Relaxed structures: P42/n Nb3Si(100) on Fm-3m La(100)

1 cell of Nb3Si(100) on 4 of La(100), with [001] along [001]; the film is strained by +3.0% and +1.2% in the plane and −2.1% along its normal. The learned potential PET-MAD placed the film on the substrate, for up to three pairs of terminations. DFT then relaxed up to 6 Å on each side of the interface, with the rest of the substrate held and the rest of the film rigid, and the same atoms of each slab alone.

The interface (20 La, 36 Nb and 12 Si atoms), relaxed in r2SCAN+rVV10:
68
Lattice="3.7156 3.7156 0 -7.4313 7.4313 0 0 0 40.32" pbc="T T F"
La 0.005 3.695 7.218
La -3.711 7.411 7.218
La 0.005 7.411 7.218
La -3.711 11.127 7.218
La -1.851 5.562 9.566
La 1.865 5.562 9.566
La -5.566 9.277 9.566
La -1.851 9.277 9.566
La 0 0 12.284
La -3.716 3.716 12.284
La 0 3.716 12.284
La -3.716 7.431 12.284
La 1.852 1.957 14.706
La -1.949 9.229 14.809
La -1.791 5.527 14.996
La 1.744 5.598 15.05
La -7.253 7.424 17.136
La 0.283 3.268 17.512
La -0.241 7.585 17.794
La -3.778 7.88 18.063
Nb 1.863 5.474 19.358
Nb -1.689 4.933 19.476
Si 2.272 2.862 19.823
Nb -6.64 8.061 20.061
Si -1.993 7.377 20.439
Nb -4.351 5.963 20.553
Nb -0.075 3.561 20.985
Nb 0.453 6.706 21.189
Nb -3.91 8.754 21.589
Nb 2.594 4.416 22.085
Nb -2.259 5.563 22.338
Si -5.936 6.992 22.266
Nb -1.452 8.235 23.04
Si -1.48 3.063 23.119
Nb 1.166 1.922 23.249
Nb 0.206 5.035 23.702
Nb -4.11 7.055 24.175
Nb -3.642 10.25 24.35
Si -1.63 6.452 24.909
Nb -3.027 4.163 24.971
Nb -0.848 2.008 25.366
Si 1.437 3.402 25.424
Nb -2.19 8.832 26
Nb -5.4 8.34 26.141
Nb -0.002 5.207 26.628
Nb -3.103 6.172 27.096
Si -1.955 3.501 27.22
Nb 3.206 3.589 27.303
Nb 0.531 2.757 28.029
Si -5.453 6.563 28.111
Nb -0.59 7.607 28.235
Nb -3.692 8.592 28.752
Nb 1.709 5.39 29.162
Nb -1.546 4.996 29.309
Si 2.245 2.885 30.011
Nb -6.582 8.01 30.032
Nb -4.392 5.928 30.405
Si -2.065 7.368 30.395
Nb -0.178 3.565 30.931
Nb 0.423 6.708 31.056
Nb -3.779 8.794 31.695
Nb 2.547 4.515 32.029
Nb -2.18 5.592 32.227
Si -5.799 7.053 32.416
Nb 1.1 2.265 32.724
Nb -1.003 8.089 32.775
Si -1.573 3.176 33.259
Nb 0.17 5.128 33.446

The strained slab of P42/n Nb3Si(100) alone (36 Nb and 12 Si atoms), relaxed in r2SCAN+rVV10:
48
Lattice="3.7156 3.7156 0 -7.4313 7.4313 0 0 0 28" pbc="T T F"
Nb -1.805 4.998 7.113
Nb 1.828 5.389 7.081
Si 2.033 2.774 7.465
Nb 0.477 0.595 7.568
Si -2.091 7.447 7.925
Nb -4.353 5.958 8.109
Nb -0.26 3.602 8.491
Nb 0.329 6.684 8.691
Nb -3.978 8.778 9.08
Nb 2.468 4.427 9.666
Si -6.02 7.04 9.722
Nb -2.371 5.595 9.846
Si -1.62 3.096 10.65
Nb -1.551 8.298 10.57
Nb 1.084 1.961 10.742
Nb 0.081 5.06 11.23
Nb -4.211 7.108 11.68
Nb -3.71 10.3 11.862
Si -1.729 6.503 12.426
Nb -3.126 4.213 12.487
Nb -0.947 2.059 12.882
Si 1.338 3.452 12.941
Nb -2.289 8.882 13.516
Nb -5.5 8.39 13.658
Nb -0.101 5.258 14.145
Nb -3.202 6.223 14.612
Si -2.054 3.552 14.736
Nb 3.107 3.64 14.82
Nb 0.432 2.808 15.546
Si -5.552 6.614 15.628
Nb -0.689 7.657 15.751
Nb -3.791 8.642 16.269
Nb 1.61 5.441 16.678
Nb -1.644 5.047 16.826
Si 2.146 2.936 17.528
Nb -6.681 8.06 17.549
Nb -4.491 5.979 17.922
Si -2.164 7.418 17.912
Nb -0.277 3.615 18.448
Nb 0.324 6.758 18.573
Nb -3.878 8.844 19.211
Nb 2.448 4.566 19.545
Nb -2.279 5.642 19.744
Si -5.898 7.104 19.932
Nb 1.001 2.316 20.24
Nb -1.102 8.139 20.291
Si -1.672 3.227 20.776
Nb 0.071 5.179 20.962

The interface (20 La, 36 Nb and 12 Si atoms), relaxed in r2SCAN+rVV10:
68
Lattice="3.7156 3.7156 0 -7.4313 7.4313 0 0 0 40.32" pbc="T T F"
La 0.005 3.695 7.286
La -3.711 7.411 7.286
La 0.005 7.411 7.286
La -3.711 11.127 7.286
La -1.851 5.562 9.635
La 1.865 5.562 9.635
La -5.566 9.277 9.635
La -1.851 9.277 9.635
La 0 0 12.352
La -3.716 3.716 12.352
La 0 3.716 12.352
La -3.716 7.431 12.352
La -5.522 9.132 14.947
La 1.878 5.535 14.955
La -1.978 5.641 15.011
La -1.94 9.261 15.235
La -0.012 4.115 17.192
La -3.95 10.794 17.648
La -3.722 3.816 18.136
La -3.658 7.214 18.225
Nb -0.557 1.968 19.403
Si 1.294 3.83 19.845
Nb -1.382 4.771 20.109
Nb -2.568 9.815 20.123
Si -1.707 7.303 20.687
Nb -5.427 8.812 20.687
Nb 0.927 6.126 21.047
Nb -3.797 5.612 21.339
Nb 3.079 3.915 21.859
Nb -0.095 3.378 22.054
Si -5.574 7.048 22.577
Nb -3.249 8.463 22.598
Nb -1.085 6.348 23.046
Si -2.492 4.041 23.063
Nb 1.316 1.979 23.673
Nb 1.799 5.262 23.835
Nb -3.948 5.823 24.281
Nb -3.325 10.502 24.759
Si -2.178 7.831 24.883
Nb -0.732 4.204 24.967
Nb 0.309 7.087 25.692
Si 1.756 3.462 25.775
Nb -4.528 8.221 25.898
Nb -0.193 1.751 26.367
Nb -2.23 6.051 26.849
Nb -5.443 5.562 26.993
Si -1.635 3.559 27.569
Nb 0.65 4.957 27.631
Nb -4.605 10.234 28.029
Si -5.998 7.941 28.086
Nb -4.007 4.136 28.66
Nb -3.51 7.327 28.841
Nb -0.377 1.958 29.262
Si 1.324 3.921 29.849
Nb -1.359 5.042 29.764
Nb -2.482 9.865 29.963
Nb -5.376 8.853 30.659
Nb 0.947 6.302 30.848
Si -1.712 7.394 30.79
Nb -3.763 5.666 31.444
Nb 3.077 4.046 31.816
Nb -0.047 3.448 31.99
Nb -3.378 8.499 32.406
Si -5.627 7.011 32.625
Nb -0.766 6.381 32.932
Si -2.36 4.22 33.072
Nb 1.455 2.056 33.384
Nb 1.682 5.367 33.468

The strained slab of P42/n Nb3Si(100) alone (36 Nb and 12 Si atoms), relaxed in r2SCAN+rVV10:
48
Lattice="3.7156 3.7156 0 -7.4313 7.4313 0 0 0 28" pbc="T T F"
Nb -0.384 1.87 7.055
Si 1.296 3.852 7.203
Nb -2.769 9.913 7.738
Nb -1.295 4.74 7.816
Si -1.704 7.374 8.072
Nb -5.444 8.854 8.227
Nb 0.952 6.201 8.451
Nb -3.82 5.703 8.767
Nb 3.107 3.985 9.387
Nb -0.014 3.428 9.57
Si -5.55 7.078 10.097
Nb -3.216 8.51 10.083
Si -2.459 4.109 10.466
Nb -1.068 6.395 10.49
Nb 1.322 2.015 11.181
Nb 1.801 5.316 11.328
Nb -3.924 5.834 11.755
Nb -3.323 10.54 12.248
Si -2.175 7.869 12.372
Nb -0.729 4.242 12.456
Nb -3.404 3.41 13.182
Si 1.759 3.5 13.264
Nb -4.526 8.259 13.387
Nb -0.19 1.789 13.856
Nb -2.227 6.09 14.338
Nb -5.44 5.6 14.482
Si -1.632 3.597 15.058
Nb 0.653 4.996 15.12
Nb 2.829 2.84 15.518
Si -5.995 7.98 15.575
Nb -4.004 4.174 16.149
Nb -3.507 7.365 16.33
Nb -0.374 1.996 16.751
Si 1.327 3.959 17.338
Nb -1.357 5.08 17.253
Nb -2.479 9.903 17.452
Nb -5.374 8.891 18.148
Nb 0.95 6.34 18.337
Si -1.709 7.432 18.279
Nb -3.76 5.704 18.933
Nb 3.08 4.084 19.305
Nb -0.044 3.486 19.479
Nb -3.375 8.537 19.895
Si -5.624 7.049 20.114
Nb -0.763 6.419 20.421
Si -2.357 4.259 20.561
Nb 1.458 2.094 20.873
Nb 1.685 5.405 20.957

The interface (20 La, 36 Nb and 12 Si atoms), relaxed in r2SCAN+rVV10:
68
Lattice="3.7156 3.7156 0 -7.4313 7.4313 0 0 0 40.32" pbc="T T F"
La 0.005 3.695 7.033
La -3.711 7.411 7.033
La 0.005 7.411 7.033
La -3.711 11.127 7.033
La -1.851 5.562 9.382
La 1.865 5.562 9.382
La -5.566 9.277 9.382
La -1.851 9.277 9.382
La 0 0 12.099
La -3.716 3.716 12.099
La 0 3.716 12.099
La -3.716 7.431 12.099
La -5.499 5.738 14.611
La -1.713 1.903 14.715
La -2.003 5.46 14.696
La -5.465 9.195 14.776
La -0.352 7.324 16.885
La -7.275 7.494 17.268
La 0.265 3.947 17.357
La -3.807 7.764 18.128
Si -2.207 4.887 18.781
Nb -1.297 2.055 19.115
Nb -0.459 6.773 19.602
Nb 1.469 2.91 20.007
Nb -6.431 7.211 20.04
Nb -3.661 5.977 20.705
Si -2.246 8.332 20.691
Nb -1.385 3.907 21.11
Si 0.959 5.291 21.174
Nb -4.61 8.944 21.648
Nb -0.311 0.975 21.881
Nb -0.847 6.765 22.343
Nb -5.595 6.124 22.841
Si -2.898 5.02 22.947
Nb 0.759 3.533 23.03
Nb -2.144 2.515 23.759
Si -5.942 8.495 23.83
Nb -3.279 7.381 23.921
Nb -4.232 10.452 24.416
Nb -1.109 5.053 24.895
Nb -4.333 4.546 25.044
Si 1.376 4.452 25.619
Nb -0.022 2.163 25.68
Nb -5.273 7.439 26.075
Si -2.989 8.833 26.134
Nb -2.9 3.115 26.709
Nb -2.395 6.34 26.851
Nb 3.004 3.207 27.338
Nb -0.097 4.172 27.805
Si 1.05 1.501 27.929
Nb -4.935 5.305 28.013
Nb -3.899 8.198 28.714
Si -2.437 4.572 28.818
Nb -1.321 1.879 28.931
Nb -0.659 6.597 29.464
Nb -6.458 7.165 29.917
Nb 1.499 2.909 30.055
Si -2.138 8.396 30.605
Nb -3.566 6.051 30.678
Nb -1.444 3.855 31.116
Si 0.872 5.282 31.124
Nb -4.484 8.837 31.73
Nb -0.327 1.015 31.812
Nb -0.847 6.848 32.324
Nb -5.488 6.371 32.547
Nb 0.921 3.329 32.835
Si -2.908 5.099 33.026
Nb -1.96 2.571 33.379

The strained slab of P42/n Nb3Si(100) alone (36 Nb and 12 Si atoms), relaxed in r2SCAN+rVV10:
48
Lattice="3.7156 3.7156 0 -7.4313 7.4313 0 0 0 28" pbc="T T F"
Si -2.278 4.492 6.729
Nb -1.111 2.11 7.176
Nb -0.489 6.504 7.44
Nb 1.297 2.976 8.045
Nb -6.244 7.243 8.061
Si -2.216 8.273 8.395
Nb -3.634 5.927 8.485
Nb -1.348 3.954 9.102
Si 1.01 5.346 9.143
Nb -4.543 8.988 9.556
Nb -0.254 0.998 9.791
Nb -0.838 6.818 10.202
Nb -5.532 6.12 10.643
Si -2.905 5.077 10.832
Nb 0.802 3.551 10.98
Nb -2.13 2.561 11.683
Si -5.887 8.483 11.721
Nb -3.256 7.41 11.824
Nb -4.201 10.463 12.312
Nb -1.077 5.064 12.791
Nb -4.301 4.557 12.94
Si 1.407 4.463 13.515
Nb 0.01 2.174 13.577
Nb -5.242 7.45 13.972
Si -2.958 8.844 14.03
Nb -2.869 3.126 14.605
Nb -2.363 6.351 14.747
Nb 3.035 3.218 15.234
Nb -0.066 4.183 15.702
Si 1.082 1.512 15.825
Nb -4.904 5.315 15.909
Nb -3.868 8.209 16.61
Si -2.405 4.583 16.714
Nb -1.29 1.89 16.827
Nb -0.627 6.608 17.36
Nb -6.427 7.176 17.813
Nb 1.531 2.92 17.951
Si -2.107 8.407 18.502
Nb -3.534 6.062 18.574
Nb -1.413 3.866 19.012
Si 0.904 5.293 19.02
Nb -4.452 8.848 19.627
Nb -0.296 1.026 19.708
Nb -0.815 6.858 20.22
Nb -5.456 6.382 20.444
Nb 0.953 3.34 20.731
Si -2.877 5.109 20.922
Nb -1.929 2.582 21.276
